Relaxed structures: ReAgF6

In ReAgF6, every Re atom was replaced by Mn or Tc. Each began in the structure of ReAgF6, and the atoms and the lattice relaxed within its symmetry.

ReAgF6 (R-3), spin-polarized, relaxed in r2SCAN (VASP) (doubtful):
{"group": "R-3", "cell": {"a": 5.209, "c": 15.098}, "sites": [["Ag", "3a", 0, 0, 0], ["F", "18f", 0.0215, 0.7108, 0.4269], ["Re", "3b", 0, 0, 0.5]]}

ReAgF6 (R-3), spin-polarized, relaxed in PBEsol (VASP):
{"group": "R-3", "cell": {"a": 5.288, "c": 15.222}, "sites": [["Ag", "3a", 0, 0, 0], ["F", "18f", 0.0079, 0.71, 0.4269], ["Re", "3b", 0, 0, 0.5]]}

MnAgF6 (R-3), spin-polarized, relaxed in PBEsol (VASP):
{"group": "R-3", "cell": {"a": 5.007, "c": 13.972}, "sites": [["Ag", "3a", 0, 0, 0], ["F", "18f", 0.0094, 0.2988, 0.4253], ["Mn", "3b", 0, 0, 0.5]]}

TcAgF6 (R-3), relaxed in PBEsol (VASP):
{"group": "R-3", "cell": {"a": 5.202, "c": 14.88}, "sites": [["Ag", "3a", 0, 0, 0], ["F", "18f", 0.0131, 0.7123, 0.4262], ["Tc", "3b", 0, 0, 0.5]]}

MnAgF6 (R-3), held on the lattice of ReAgF6, spin-polarized, relaxed in r2SCAN (VASP):
{"group": "R-3", "cell": {"a": 5.207, "c": 15.098}, "sites": [["Ag", "3a", 0, 0, 0], ["F", "18f", 0.0261, 0.6129, 0.2378], ["Mn", "3b", 0, 0, 0.5]]}

MnAgF6 (R-3), held on the lattice of ReAgF6, spin-polarized, relaxed in PBEsol (VASP) (doubtful):
{"group": "R-3", "cell": {"a": 5.291, "c": 15.212}, "sites": [["Ag", "3a", 0, 0, 0], ["F", "18f", 0.0301, 0.6071, 0.236], ["Mn", "3b", 0, 0, 0.5]]}
